Relaxed crystal structures

Ac3Pb4 (Cmcm), relaxed in r2SCAN+rVV10:
{"group": "Cmcm", "cell": {"a": 4.789, "b": 12.404, "c": 16.751}, "sites": [["Ac", "4c", 0, 0.0522, 0.25], ["Ac", "8f", 0, 0.3292, 0.0971], ["Pb", "4a", 0, 0, 0], ["Pb", "4c", 0, 0.7819, 0.25], ["Pb", "8f", 0, 0.3816, 0.6073]]}

AcBr3 (P63/m), relaxed in r2SCAN+rVV10:
{"group": "P6_3/m", "cell": {"a": 8.081, "c": 4.708}, "sites": [["Ac", "2c", "1/3", "2/3", 0.25], ["Br", "6h", 0.3827, 0.2969, 0.25]]}

AcOBr (P4/nmm), relaxed in r2SCAN+rVV10:
{"group": "P4/nmm", "origin": 2, "cell": {"a": 4.294, "c": 7.488}, "sites": [["Ac", "2c", 0.25, 0.25, 0.1664], ["O", "2a", 0.75, 0.25, 0], ["Br", "2c", 0.25, 0.25, 0.6345]]}

AcI3 (P63/m), relaxed in r2SCAN+rVV10:
{"group": "P6_3/m", "cell": {"a": 8.851, "c": 4.931}, "sites": [["Ac", "2c", "1/3", "2/3", 0.25], ["I", "6h", 0.3823, 0.2969, 0.25]]}

AcI3 (P63/m), relaxed in r2SCAN:
{"group": "P6_3/m", "cell": {"a": 8.996, "c": 4.936}, "sites": [["Ac", "2c", "1/3", "2/3", 0.25], ["I", "6h", 0.3864, 0.2996, 0.25]]}

AcCl3 (P63/m), relaxed in r2SCAN+rVV10:
{"group": "P6_3/m", "cell": {"a": 7.619, "c": 4.55}, "sites": [["Ac", "2c", "1/3", "2/3", 0.25], ["Cl", "6h", 0.3862, 0.2995, 0.25]]}

AcAt3 (P63/m), relaxed in r2SCAN+rVV10:
{"group": "P6_3/m", "cell": {"a": 9.164, "c": 4.975}, "sites": [["Ac", "2c", "1/3", "2/3", 0.25], ["At", "6h", 0.3797, 0.2944, 0.25]]}

AcOI (P4/nmm), relaxed in r2SCAN+rVV10:
{"group": "P4/nmm", "origin": 2, "cell": {"a": 4.304, "c": 9.016}, "sites": [["Ac", "2c", 0.25, 0.25, 0.1374], ["O", "2a", 0.75, 0.25, 0], ["I", "2c", 0.25, 0.25, 0.6569]]}

AcI3 (P-6), relaxed in r2SCAN+rVV10:
{"group": "P-6", "cell": {"a": 17.924, "c": 4.75}, "sites": [["Ac", "3j", 0.4993, 0.0013, 0], ["Ac", "3k", 0.1636, 0.8284, 0.5], ["Ac", "1f", "2/3", "1/3", 0.5], ["I", "3k", 0.6437, 0.0192, 0.5], ["I", "3k", 0.4809, 0.1247, 0.5], ["I", "3k", 0.3744, 0.8599, 0.5], ["I", "3j", 0.035, 0.8335, 0], ["I", "3j", 0.1855, 0.7061, 0], ["I", "3j", 0.2855, 0.9778, 0], ["I", "3j", 0.5245, 0.3155, 0]]}

AcI3 (P21/m), relaxed in r2SCAN+rVV10:
{"group": "P2_1/m", "cell": {"a": 17.782, "b": 4.755, "c": 23.921, "beta": 100.82}, "sites": [["Ac", "2e", 0.1904, 0.25, 0.775], ["Ac", "2e", 0.3597, 0.25, 0.4438], ["Ac", "2e", 0.5297, 0.25, 0.1099], ["Ac", "2e", 0.689, 0.25, 0.7768], ["Ac", "2e", 0.8623, 0.25, 0.4424], ["I", "2e", 0.2543, 0.75, 0.6947], ["I", "2e", 0.2628, 0.75, 0.874], ["I", "2e", 0.0591, 0.75, 0.7779], ["I", "2e", 0.421, 0.75, 0.3619], ["I", "2e", 0.4371, 0.75, 0.5385], ["I", "2e", 0.2237, 0.75, 0.4331], ["I", "2e", 0.5888, 0.75, 0.0276], ["I", "2e", 0.6083, 0.75, 0.2031], ["I", "2e", 0.3909, 0.75, 0.1001], ["I", "2e", 0.758, 0.75, 0.6961], ["I", "2e", 0.7811, 0.75, 0.8609], ["I", "2e", 0.5517, 0.75, 0.7642], ["I", "2e", 0.9251, 0.75, 0.36], ["I", "2e", 0.9369, 0.75, 0.5376], ["I", "2e", 0.7255, 0.75, 0.4317]]}

AcI3 (Cmcm), relaxed in r2SCAN+rVV10:
{"group": "Cmcm", "cell": {"a": 4.631, "b": 13.901, "c": 10.245}, "sites": [["Ac", "4c", 0, 0.2443, 0.25], ["I", "4c", 0, 0.5752, 0.25], ["I", "8f", 0, 0.1418, 0.5629]]}

AcI3 (P21/m), relaxed in r2SCAN+rVV10:
{"group": "P2_1/m", "cell": {"a": 9.181, "b": 4.584, "c": 8.364, "beta": 100.22}, "sites": [["Ac", "2e", 0.7688, 0.25, 0.1399], ["I", "2e", 0.0466, 0.75, 0.1998], ["I", "2e", 0.6969, 0.75, 0.402], ["I", "2e", 0.6156, 0.75, 0.8693]]}
